Relaxed point defects in HfO2 (Pca21)

Each is one defect in a periodic cell, named by the atoms that it adds and removes. Nearby atoms may have rearranged, and its site needn't be the most stable one. Unless it was free, the lattice is the bulk crystal's, which may come from another functional.

Br in place of one O atom (BrHf32O63, charge -2, atomic moments summing to 0.8 μB), loosely relaxed in HSE06:
96
Lattice="10.4936 0 0 5.2468 -10.0611 0 5.2468 0 -10.1195" pbc="T T T"
Hf 15.939 -8.888 -10.07
Hf 13.278 -6.229 -10.117
Hf 18.533 -6.193 -10.085
Hf 8.09 -1.215 -10.092
Hf 13.188 -1.309 -9.973
O 17.347 -9.998 -8.937
O 19.874 -9.957 -8.913
O 17.085 -5.205 -8.869
O 11.845 -5.096 -8.878
O 14.494 -4.889 -8.885
O 9.164 -4.586 -8.905
O 6.756 -0.151 -8.901
O 14.664 -9.975 -8.819
O 11.5 -2.471 -8.772
O 16.42 -7.842 -8.278
O 13.815 -7.27 -8.329
O 8.477 -7.04 -8.262
O 5.953 -2.824 -8.346
O 13.896 -2.186 -8.239
O 8.589 -2.13 -8.192
Br 11.034 -7.86 -8.073
Hf 18.216 -8.778 -7.584
Hf 15.54 -6.161 -7.591
Hf 7.611 -3.841 -7.594
Hf 5.115 -1.154 -7.578
Hf 13.219 -9.054 -7.548
Hf 12.808 -3.819 -7.512
Hf 10.238 -5.606 -7.386
Hf 10.386 -1.478 -7.386
O 9.14 -9.792 -6.351
O 11.755 -0.171 -6.376
O 14.439 -9.952 -6.261
O 11.965 -5.358 -6.263
O 6.409 -5.208 -6.337
O 14.374 -4.788 -6.324
O 6.551 -0.206 -6.348
O 8.85 -4.693 -6.173
O 15.05 -7.228 -5.795
O 7.084 -2.814 -5.783
O 12.379 -2.753 -5.791
O 4.543 -2.111 -5.77
O 7.164 -7.897 -5.74
O 12.535 -8 -5.648
O 9.804 -7.056 -5.612
O 9.778 -2.137 -5.568
Hf 10.715 -8.807 -5.079
Hf 10.686 -3.933 -5.136
Hf 5.381 -3.842 -5.073
Hf 13.319 -1.105 -5.085
Hf 15.932 -8.927 -5.049
Hf 8.011 -6.218 -5
Hf 13.346 -6.224 -5.033
Hf 8.008 -1.186 -5.014
O 14.513 -9.882 -3.774
O 9.286 -9.845 -3.805
O 6.611 -5.229 -3.807
O 11.913 -5.241 -3.763
O 9.275 -4.867 -3.761
O 14.523 -4.864 -3.789
O 6.628 -0.189 -3.788
O 11.91 -0.18 -3.835
O 5.924 -2.865 -3.275
O 3.313 -2.17 -3.289
O 5.937 -7.921 -3.233
O 11.177 -7.898 -3.233
O 8.53 -7.195 -3.182
O 13.826 -7.231 -3.205
O 11.209 -2.882 -3.191
O 8.525 -2.194 -3.241
Hf 7.694 -3.902 -2.576
Hf 10.259 -1.258 -2.551
Hf 5.058 -1.173 -2.551
Hf 7.699 -8.907 -2.522
Hf 12.909 -8.904 -2.507
Hf 5.043 -6.239 -2.515
Hf 10.319 -6.2 -2.524
Hf 12.923 -3.847 -2.52
O 14.258 -9.938 -1.278
O 6.458 -5.271 -1.281
O 11.677 -5.199 -1.259
O 3.839 -4.893 -1.28
O 9.052 -4.87 -1.266
O 1.195 -0.276 -1.342
O 6.381 -0.178 -1.267
O 9.036 -9.897 -1.246
O 7.159 -2.885 -0.889
O 4.503 -2.211 -0.799
O 7.116 -7.932 -0.723
O 12.382 -7.838 -0.742
O 4.503 -7.271 -0.73
O 9.756 -7.213 -0.709
O 1.925 -2.879 -0.682
O 9.752 -2.2 -0.719
Hf 5.339 -9.05 -0.208
Hf 5.456 -3.848 -0.084
Hf 10.626 -3.875 -0.004

Br in place of one O atom (BrHf32O63, charge -3), loosely relaxed in HSE06:
96
Lattice="10.4936 0 0 5.2468 -10.0611 0 5.2468 0 -10.1195" pbc="T T T"
Hf 15.912 -8.905 -10.106
Hf 13.297 -6.202 -10.113
Hf 18.504 -6.186 -10.093
Hf 8.093 -1.221 -10.095
Hf 13.185 -1.33 -9.98
O 19.8 -9.966 -8.931
O 14.475 -4.887 -8.874
O 9.171 -4.642 -8.88
O 6.751 -0.175 -8.858
O 12.004 -0.027 -8.923
O 14.633 -9.989 -8.825
O 11.802 -5.151 -8.838
O 17.081 -5.211 -8.837
O 11.458 -2.533 -8.766
O 16.418 -7.854 -8.334
O 13.784 -7.279 -8.338
O 8.494 -7.039 -8.281
O 5.936 -2.834 -8.322
O 8.582 -2.178 -8.182
O 13.85 -2.211 -8.21
Br 10.985 -7.919 -8.076
Hf 18.233 -8.825 -7.678
Hf 15.522 -6.187 -7.597
Hf 5.085 -1.147 -7.595
Hf 13.195 -9.05 -7.543
Hf 7.572 -3.841 -7.547
Hf 12.753 -3.836 -7.482
Hf 10.171 -5.676 -7.398
Hf 10.366 -1.465 -7.436
O 9.127 -9.823 -6.378
O 11.768 -0.228 -6.378
O 14.435 -9.969 -6.297
O 6.335 -5.201 -6.32
O 14.276 -4.843 -6.318
O 6.533 -0.22 -6.335
O 11.791 -5.382 -6.171
O 8.868 -4.815 -6.164
O 17.671 -7.925 -5.932
O 15 -7.275 -5.875
O 7.111 -2.828 -5.779
O 4.543 -2.133 -5.777
O 12.521 -8.003 -5.656
O 12.405 -2.807 -5.731
O 9.758 -7.122 -5.582
O 9.773 -2.14 -5.591
Hf 15.97 -8.915 -5.142
Hf 10.702 -8.834 -5.073
Hf 13.341 -1.114 -5.077
Hf 13.331 -6.238 -5.016
Hf 5.377 -3.854 -5.016
Hf 10.691 -3.863 -5.029
Hf 8.015 -1.179 -5.017
Hf 7.921 -6.377 -4.866
O 9.294 -9.887 -3.853
O 14.501 -9.826 -3.827
O 6.715 -5.072 -3.826
O 14.577 -4.931 -3.776
O 6.64 -0.188 -3.784
O 11.858 -0.159 -3.83
O 6.213 -7.566 -3.707
O 11.96 -5.21 -3.731
O 9.329 -4.876 -3.745
O 5.941 -2.808 -3.27
O 3.321 -2.19 -3.297
O 8.575 -2.157 -3.255
O 11.21 -7.898 -3.234
O 13.86 -7.269 -3.21
O 11.222 -2.836 -3.188
O 8.575 -7.219 -3.091
Hf 7.744 -3.85 -2.58
Hf 5.039 -1.143 -2.553
Hf 12.929 -8.936 -2.509
Hf 10.328 -6.222 -2.506
Hf 12.947 -3.841 -2.488
Hf 10.299 -1.111 -2.541
Hf 7.489 -8.881 -2.439
Hf 5.065 -6.403 -2.436
O 14.208 -10.024 -1.266
O 9.052 -9.866 -1.256
O 6.481 -5.298 -1.275
O 3.858 -4.894 -1.273
O 9.076 -4.853 -1.26
O 6.387 -0.199 -1.271
O 11.69 -5.232 -1.244
O 1.333 -0.472 -1.225
O 7.157 -2.911 -0.872
O 4.498 -2.226 -0.808
O 7.129 -7.912 -0.656
O 12.397 -7.876 -0.734
O 9.778 -7.187 -0.673
O 9.761 -2.216 -0.688
O 4.47 -7.231 -0.649
O 1.96 -2.961 -0.629
Hf 5.376 -9.05 -0.294
Hf 5.45 -3.873 -0.104
Hf 10.635 -3.871 0
